Relaxed structures: amorphous La70Ba30 oxide

A learned potential made each cell by melting and quenching, and DFT then relaxed it at 0 K.

A cell of the glass, with its volume free (Ba13La30O58), relaxed in r2SCAN+rVV10:
101
Lattice="12.4611 0 0 0 12.4611 0 0 0 12.4611" pbc="T T T"
O 2.544 1.647 0.161
O 6.623 3.908 0.248
O 11.657 1.244 0.315
O 8.751 1.695 0.322
O 2.613 4.528 0.349
O 11.128 10.605 0.538
La 9.079 9.349 0.626
La 4.435 3.002 0.737
O 0.542 6.548 0.818
La 6.051 6.165 0.931
O 8.176 11.444 0.886
La 0.822 2.81 0.981
O 10.61 4.311 1.024
O 4.217 7.83 1.354
Ba 0.56 9.142 1.575
Ba 3.177 12.089 1.623
La 10.219 0.044 1.674
O 7.276 8.105 1.671
O 10.35 7.593 1.804
La 6.68 0.552 1.91
La 8.717 3.409 2.012
La 2.638 6.154 2.215
O 4.541 4.855 2.322
O 7.547 5.319 2.632
O 4.661 1.74 2.684
O 1.237 1.189 2.908
O 5.587 11.264 2.859
La 11.751 5.656 2.965
O 1.156 4.332 3.064
La 5.588 9.025 3.066
O 8.654 1.191 3.19
O 2.307 10.373 3.386
La 8.674 7.104 3.504
O 11.108 11.577 3.753
O 10.226 3.922 3.878
O 1.273 7.306 3.883
Ba 2.771 2.697 4.22
La 0.937 11.848 4.362
Ba 5.759 4.699 4.506
O 7.742 8.985 4.497
O 4.958 7.281 4.64
Ba 10.932 1.665 4.821
O 10.656 6.542 4.858
Ba 8.467 11.434 5.001
Ba 4.836 12.427 5.071
La 2.879 8.774 5.261
Ba 11.272 9.116 5.546
O 7.692 5.963 5.566
O 2.461 0.64 5.849
O 4.927 9.926 5.841
O 5.155 2.521 5.948
La 9.523 4.62 5.94
Ba 0.764 5.903 6.225
O 1.117 10.203 6.167
La 6.661 7.962 6.328
O 9.056 2.282 6.539
O 6.913 12.158 6.837
O 10.045 11.097 6.932
O 12.072 1.266 7.085
O 2.436 7.52 7.142
La 6.905 1.871 7.526
O 11.272 4.638 7.53
O 11.845 7.836 7.619
La 1.315 12.053 7.737
La 3.728 2.525 7.821
O 2.172 4.293 7.906
La 5.251 10.77 8.146
La 10.064 0.587 8.207
O 8.461 7.626 8.175
O 5.588 8.309 8.357
Ba 4.145 6.169 8.612
O 5.037 0.7 8.669
La 0.292 3 8.723
O 5.568 3.769 8.788
La 10.439 6.383 8.798
La 1.278 8.708 8.79
O 3.028 10.625 8.886
O 2.044 1.429 9.038
Ba 10.135 9.657 9.075
O 12.457 10.724 9.272
O 8.214 1.925 9.663
O 11.51 1.337 9.868
La 7.148 8.11 10.04
O 2.686 7.444 10.271
O 6.371 10.399 10.334
O 9.628 11.726 10.348
O 12.035 7.006 10.374
La 7.122 4.103 10.482
O 9.37 4.944 10.561
Ba 3.547 0.205 10.699
O 12.423 3.919 11.015
O 6.088 6.282 10.964
La 7.573 0.009 11.071
La 1.432 5.732 11.233
O 9.249 8.071 11.22
La 10.302 2.687 11.313
La 12.244 11.85 11.284
Ba 3.882 9.173 11.529
La 10.662 6.298 12.179
O 1.86 10.711 12.213
O 5.583 0.792 12.347

A cell of the glass, with its volume free (Ba13La30O58), relaxed in r2SCAN+rVV10:
101
Lattice="12.4679 0 0 0 12.4679 0 0 0 12.4679" pbc="T T T"
O 3.443 1.763 0.23
O 2.189 8.092 0.169
O 1.189 11.374 0.346
O 0.473 1.929 0.356
O 11.329 7.593 0.367
O 7.188 10.567 0.391
O 9.969 1.394 0.614
Ba 5.938 0.361 0.78
O 9.776 4.574 0.984
O 10.792 10.905 1.029
O 8.15 7.726 1.244
O 6.703 3.4 1.374
La 4.33 3.649 1.5
Ba 3.537 9.631 1.617
La 11.493 2.987 1.927
Ba 1.042 6.509 1.865
La 2.044 0.685 2.002
La 10.015 6.774 2.144
La 0.025 9.886 2.076
La 6.927 9.382 2.421
Ba 9.295 12.255 2.692
O 3.127 5.26 2.789
O 5.142 8.073 3.076
O 3.677 11.842 3.051
O 3.615 2.29 3.223
La 8.166 3.552 3.233
O 0.682 2.02 3.29
O 12.236 4.76 3.271
O 11.515 8.149 3.302
O 6.84 11.765 3.351
O 0.575 11.473 3.516
O 10.018 2.353 3.784
O 1.993 8.528 3.785
O 9.166 5.431 4.024
O 8.354 9.096 4.105
La 5.131 0.735 4.324
La 1.93 3.766 4.3
La 3.64 7.015 4.462
O 6.918 2.508 4.879
Ba 11.927 0.748 5.117
Ba 2.531 10.862 5.123
O 9.34 12.188 5.254
La 11.234 4.816 5.417
La 8.357 7.177 5.436
La 0.007 8.13 5.395
O 3.529 4.813 5.746
O 0.918 6.074 5.731
La 7.516 10.775 5.676
O 5.122 11.473 5.97
O 0.492 3.1 6.277
O 10.507 7.032 6.254
La 8.715 1.631 6.435
O 4.297 1.771 6.456
La 5.571 3.889 6.503
O 3.65 7.721 6.783
O 1.467 0.128 6.884
O 7.102 5.72 6.884
O 7.657 8.773 6.953
O 9.98 3.655 7.091
O 0.641 9.677 7.073
O 7.513 12.371 7.497
La 2.308 2.065 7.635
La 2.344 5.647 7.656
La 5.295 0.163 7.947
O 10.617 0.809 7.895
O 6.904 2.821 8.113
La 2.706 9.352 8.225
Ba 5.835 7.406 8.264
La 12.355 11.645 8.407
O 4.408 4.773 8.521
Ba 9.711 8.784 8.45
La 11.635 2.75 8.592
La 8.55 4.778 8.683
O 1.276 3.933 9.095
O 4.397 10.823 9.236
O 2.037 7.454 9.368
O 3.718 1.495 9.49
O 9.555 6.681 9.654
O 1.546 10.654 9.732
Ba 8.686 12.395 9.741
O 0.589 1.072 9.874
O 7.878 9.964 9.898
La 5.444 3.172 10.099
O 10.066 3.41 10.175
O 10.966 10.924 10.25
O 7.3 4.52 10.652
La 5.877 9.901 10.936
La 2.861 12.151 10.873
O 5.215 7.661 10.996
O 6.939 1.442 11.108
Ba 0.389 8.95 11.117
Ba 11.25 5.562 11.239
La 3.109 6.508 11.233
La 1.855 3.016 11.289
O 4.275 4.531 11.779
La 11.715 0.072 11.992
La 8.56 2.945 12.002
Ba 9.343 9.367 12.001
O 1.274 5.064 12.106
O 4.372 11.177 12.219
Ba 6.664 6.094 12.451

A cell of the glass, with its volume free (Ba13La30O58), relaxed in r2SCAN+rVV10:
101
Lattice="12.5416 0 0 0 12.5416 0 0 0 12.5416" pbc="T T T"
O 0.456 1.134 0.013
Ba 9.44 5.003 0.131
La 0.432 3.625 0.34
O 8.015 0.548 0.605
La 4.182 5.048 0.626
O 10.714 11.483 0.647
La 2.719 8.743 0.715
La 6.255 11.392 0.697
O 11.91 5.567 0.759
O 4.913 9.199 1.167
O 10.498 8.631 1.252
O 10.858 2.551 1.396
O 7.531 3.24 1.595
O 6.141 6.426 1.682
O 7.973 10.058 1.888
O 3.024 6.521 2.098
La 0.368 1.088 2.315
La 8.506 7.69 2.263
O 1.183 9.155 2.289
O 2.644 0.541 2.405
O 4.491 3.626 2.472
Ba 12.174 7.321 2.585
O 9.154 5.526 2.708
La 8.193 1.294 2.941
O 0.679 3.391 2.883
La 10.458 10.6 2.883
O 6.14 12.439 2.946
La 10.941 4.064 3.237
La 4.788 7.711 3.214
La 6.826 4.715 3.369
La 4.497 1.582 3.514
O 12.224 11.93 3.625
Ba 2.158 10.895 3.751
Ba 2.624 4.706 3.986
O 10.123 8.51 3.993
O 7.045 8.029 4.102
La 6.938 10.401 4.181
O 8.83 11.869 4.236
O 9.885 2.374 4.381
O 4.543 9.797 4.365
O 6.662 2.539 4.501
O 5.009 5.833 4.738
O 3.39 2.635 5.315
O 11.104 5.184 5.252
O 7.88 5.442 5.602
La 9.795 7.091 5.746
Ba 11.716 0.618 5.856
O 1.973 11.762 6.227
La 9.14 3.574 6.281
La 6.397 7.24 6.335
Ba 7.449 0.578 6.409
O 6.53 9.825 6.547
La 5.314 3.65 6.567
La 4.204 10.581 6.626
O 4.836 0.464 6.899
La 2.563 1.236 7.072
O 11.655 7.602 7.082
Ba 0.17 5.193 7.245
O 11.443 11.129 7.28
O 2.739 8.99 7.36
La 0.474 9.475 7.418
O 9.896 1.469 7.46
O 7.247 2.987 7.6
O 5.642 5.604 7.749
O 8.354 7.573 7.737
O 0.512 2.561 7.866
O 10.184 4.685 8.165
O 4.005 3.318 8.486
La 9.824 11.857 8.68
O 7.465 12.046 8.728
O 4.898 10.773 8.932
La 7.039 9.654 8.978
Ba 7.732 5.085 9.165
O 2.033 5.472 9.154
La 5.292 0.445 9.286
La 10.894 2.719 9.29
Ba 10.383 7.622 9.302
O 2.899 0.829 9.475
La 4.311 5.617 9.593
La 2.005 3.067 9.731
O 5.657 7.77 9.734
O 0.329 8.894 9.698
Ba 3.271 9.146 9.835
O 9.472 9.849 9.869
O 10.976 0.482 10.233
O 12.365 3.971 10.645
Ba 0.855 6.516 10.996
O 8.983 2.924 11.056
Ba 0.051 11.111 11.243
O 5.856 4.784 11.329
O 6.939 9.924 11.542
O 5.472 0.694 11.727
O 3.412 6.987 11.651
O 2.408 10.567 11.916
O 2.602 3.771 11.952
La 6.144 7.726 12.022
La 6.895 2.532 12.105
O 8.442 7.389 12.076
Ba 2.953 0.505 12.243
La 9.237 9.744 12.208
La 10.198 1.05 12.355

A cell of the glass, with its volume free (Ba13La30O58), relaxed in r2SCAN+rVV10:
101
Lattice="12.4778 0 0 0 12.4778 0 0 0 12.4778" pbc="T T T"
La 8.956 3.954 0.215
La 7.901 0.379 0.341
O 4.058 8.128 0.311
O 0.355 9.412 0.265
Ba 11.686 6.468 0.584
La 8.661 9.164 0.554
O 3.147 2.126 1.099
O 6.748 4.437 1.32
O 4.835 10.815 1.456
O 6.098 1.378 1.573
O 0.868 4.578 1.639
O 7.077 7.814 1.694
O 9.042 1.908 1.818
O 8.356 11.15 1.917
La 2.887 9.333 2.018
O 9.985 5.096 2.121
O 10.28 8.307 2.16
O 1.992 11.461 2.167
La 11.967 9.939 2.3
La 4.024 0.338 2.382
Ba 3.321 4.524 2.528
Ba 11.537 3.004 2.665
O 11.526 12.146 2.788
La 8.407 6.465 3.049
La 7.087 2.971 3.249
Ba 6.364 9.83 3.212
O 1.048 8.602 3.449
La 9.445 0.014 3.575
Ba 11.812 6.587 4.043
O 4.001 9.133 3.959
O 4.97 3.199 4.193
O 7.211 5.054 4.505
O 3.906 12.26 4.592
O 3.023 5.739 4.749
Ba 1.228 12.001 4.696
O 8.728 1.985 4.846
O 11.539 4.11 4.954
O 9.498 7.048 5.009
O 7.609 11.145 5.245
La 2.676 7.946 5.362
O 1.137 1.984 5.455
O 10.719 12.256 5.674
La 5.211 5.202 5.789
La 1.373 4.341 5.968
Ba 4.111 1.737 6.124
Ba 9.185 4.769 6.204
O 0.66 6.617 6.235
La 11.307 2.093 6.34
Ba 9.022 9.11 6.349
Ba 5.2 10.828 6.281
O 4.791 7.498 6.366
La 8.21 0.563 6.739
O 1.096 9.945 6.821
O 3.252 3.87 7.339
O 6.095 0.486 7.602
La 11.551 11.147 7.589
O 0.032 3.615 7.81
O 6.185 4.816 7.881
O 9.308 2.311 7.961
La 0.426 7.907 8.022
O 3.05 0.281 8.102
O 12.125 0.786 8.088
O 7.553 8.564 8.277
O 9.244 11.603 8.277
O 10.8 8.956 8.411
La 5.229 7.914 8.557
O 9.584 5.341 8.728
O 2.689 8.226 8.785
La 2.516 10.599 8.835
La 1.491 1.982 8.872
O 5.078 10.264 8.975
La 7.774 3.597 9.294
La 4.138 4.356 9.426
La 11.772 4.868 9.649
La 7.718 10.556 9.639
La 4.87 0.566 9.651
O 0.353 10.86 9.749
La 8.625 7.069 9.853
Ba 10.471 0.939 10.123
O 5.797 2.768 10.122
O 1.688 4.628 10.201
O 12.393 7.133 10.21
O 4.784 6.485 10.251
O 3.268 2.236 10.537
La 11.42 9.353 10.796
O 0.342 1.773 10.932
O 3.293 11.391 10.952
O 7.664 5.318 11.093
O 6.439 11.94 11.146
Ba 2.383 7.006 11.157
O 7.004 8.67 11.21
O 8.484 2.178 11.274
O 9.437 10.861 11.363
O 9.871 7.755 11.636
O 11.087 4.333 11.732
La 5.003 10.065 11.745
La 1.61 3.342 12.134
Ba 1.267 12.089 12.169
La 5.163 2.846 12.422
O 3.984 4.792 12.401
La 5.865 6.458 12.418

A cell of the glass, with its volume free (Ba12La30O57), relaxed in r2SCAN+rVV10:
99
Lattice="12.3958 0 0 0 12.3958 0 0 0 12.3958" pbc="T T T"
O 9.858 11.055 0.072
O 8.483 2.183 0.168
La 6.626 7.491 0.539
Ba 3.4 5.083 0.6
La 12.26 5.809 0.765
Ba 5.01 1.573 0.972
La 8.203 4.292 0.989
O 11.679 1.306 1.128
Ba 3.245 9.065 1.111
O 0.794 10.274 1.052
La 1.435 0.131 1.229
La 9.871 8.966 1.156
O 5.899 5.578 1.456
La 9.385 0.315 1.578
O 1.927 7.025 1.779
O 10.48 4.458 1.861
O 5.85 9.147 2.18
O 8.416 7.443 2.276
O 7.039 0.408 2.432
O 11.37 7.275 2.431
O 3.557 11.745 2.418
O 1.134 4.295 2.487
O 4.407 3.275 2.644
O 9.92 10.603 3.024
La 11.757 2.68 3.074
La 5.593 11.216 3.158
O 7.807 4.616 3.311
O 1.239 1.172 3.421
Ba 12.313 9.394 3.467
La 9.805 6.006 3.594
O 9.917 1.25 3.664
La 5.489 5.199 3.687
La 1.337 6.285 3.895
La 2.668 2.988 4.047
La 7.357 8.514 4.143
Ba 7.663 2.319 4.306
O 3.21 5.27 4.736
O 2.002 8.672 4.927
Ba 2.403 11.741 5.091
La 9.824 11.751 5.1
O 5.704 7.231 5.158
O 0.263 3.893 5.273
O 11.914 7.004 5.314
O 8.765 7.131 5.312
O 4.877 10.71 5.343
O 8.05 10.201 5.538
O 5.575 3.815 5.716
O 9.284 3.888 6.037
O 3.057 1.737 6.084
La 4.03 8.573 6.146
O 11.496 10.303 6.056
O 7.732 0.774 6.422
La 11.092 5.17 6.606
O 11.212 0.825 6.703
Ba 7.337 5.505 6.724
La 0.603 8.382 6.935
La 0.782 2.373 7.101
La 3.617 5.038 7.144
La 5.381 1.999 7.156
Ba 9.631 8.614 7.154
La 6.554 11.125 7.158
O 1.748 10.488 7.449
O 2.499 7.162 7.566
La 9.395 2.125 7.673
La 12.226 11.628 8.044
O 4.805 9.458 8.164
O 11.371 3.524 8.275
O 1.855 4.049 8.289
O 11.551 6.808 8.317
O 4.486 3.379 8.647
O 5.097 6.192 8.597
O 8.392 6.831 8.587
O 8.013 10.12 8.605
O 5.53 0.25 8.71
O 7.373 3.054 8.753
O 1.251 0.941 8.971
Ba 3.307 11.484 9.319
O 11.444 9.964 9.497
Ba 6.604 8.256 9.556
O 9.591 0.647 9.653
La 0.454 5.282 9.66
La 3.386 7.744 9.795
La 6.087 4.606 10.013
La 2.835 2.509 10.267
La 9.437 10.757 10.303
Ba 7.181 1.231 10.466
La 9.667 6.674 10.491
O 1.429 7.075 10.841
O 2.699 9.65 10.927
Ba 11.096 2.357 11.219
O 11.035 4.937 11.225
La 0.449 9.186 11.331
O 1.537 3.978 11.355
O 4.955 3.247 11.456
O 7.773 5.674 11.529
O 4.714 7.258 11.622
O 8.412 8.639 11.561
O 2.884 0.876 11.975
O 11.185 7.746 12.041

A cell of the glass, with its volume free (Ba13La30O58), relaxed in r2SCAN+rVV10:
101
Lattice="12.413 0 0 0 12.413 0 0 0 12.413" pbc="T T T"
La 1.822 10.565 0.015
O 5.382 5.009 0.282
O 11.21 6.611 0.597
Ba 8.991 8.628 0.562
O 0.498 0.118 0.772
O 3.536 2.26 0.779
La 7.992 0.045 0.986
La 11.196 1.77 1.034
O 8.174 2.597 0.962
O 3.476 11.557 1.245
O 0.3 9.269 1.367
La 5.898 2.995 1.481
Ba 2.486 4.619 1.58
La 9.444 5.109 1.624
O 5.875 0.594 1.702
La 5.615 6.74 1.86
O 7.683 10.323 2.224
O 9.965 0.175 2.292
La 5.296 10.512 2.285
La 2.357 0.964 2.432
O 0.766 2.717 2.434
O 10.494 3.337 2.566
O 7.568 5.862 2.737
La 11.713 11.041 2.724
O 4.301 8.441 3
La 12.325 7.565 3.065
O 4.405 5.23 3.328
O 10.813 5.92 3.576
O 10.589 9.115 3.636
O 6.431 2.722 3.67
O 1.375 5.651 3.83
O 1.171 11.698 3.798
Ba 8.946 2.091 4.107
La 12.073 4.042 4.145
La 8.658 10.654 4.313
O 4.888 11.236 4.43
O 3.014 1.634 4.561
La 3.4 7.089 4.707
La 6.379 4.697 4.851
O 1.357 8.511 4.876
La 5.298 1.116 4.968
Ba 8.917 7.134 4.961
La 2.772 10.408 5.124
O 10.608 11.753 5.062
O 7.534 0.076 5.304
O 5.691 6.785 5.46
Ba 0.558 0.81 5.71
Ba 3.052 3.911 5.729
O 8.523 4.573 5.681
O 10.781 2.133 6.041
O 7.856 9.483 6.121
Ba 11.665 9.823 6.288
O 5.506 3.108 6.509
O 0.697 3.71 6.484
O 4.108 9.268 6.729
O 10.574 7.618 6.793
La 6.024 10.789 6.886
La 9.24 0.407 7.04
O 1.537 11.043 7.024
Ba 0.198 6.266 7.116
O 3.188 6.309 7.141
O 4.491 0.281 7.193
La 5.458 7.433 7.623
La 8.65 4.581 7.927
La 11.658 2.755 8.118
O 7.182 0.034 8.222
O 10.121 11.132 8.185
O 7.502 6.5 8.549
Ba 9.01 8.641 8.514
La 5.802 1.958 8.627
O 9.367 2.263 8.619
O 10.908 4.88 8.683
Ba 2.222 8.904 8.684
La 2.711 12.407 8.655
O 6.29 9.623 9.025
O 0.723 1.169 9.051
O 0.907 6.844 9.537
O 6.983 3.795 9.572
Ba 2.97 5.284 9.619
O 4.762 6.985 9.844
O 3.767 1.77 9.864
La 7.69 11.384 10.217
Ba 11.309 11.536 10.344
O 3.4 11.139 10.537
O 0.603 9.645 10.599
La 6.711 5.788 10.838
O 9.284 9.835 10.93
O 6.69 1.119 10.958
La 8.667 2.591 10.955
La 11.333 5.176 10.973
La 5.022 9.06 11.061
Ba 1.545 2.324 11.32
O 11.243 2.946 11.355
O 9.459 0.443 11.626
O 1.275 4.906 11.641
O 8.967 5.085 11.578
La 0.785 7.609 11.753
La 4.663 0.416 11.879
O 2.914 8.415 12.043
O 6.183 10.9 12.033
O 6.59 7.74 12.336
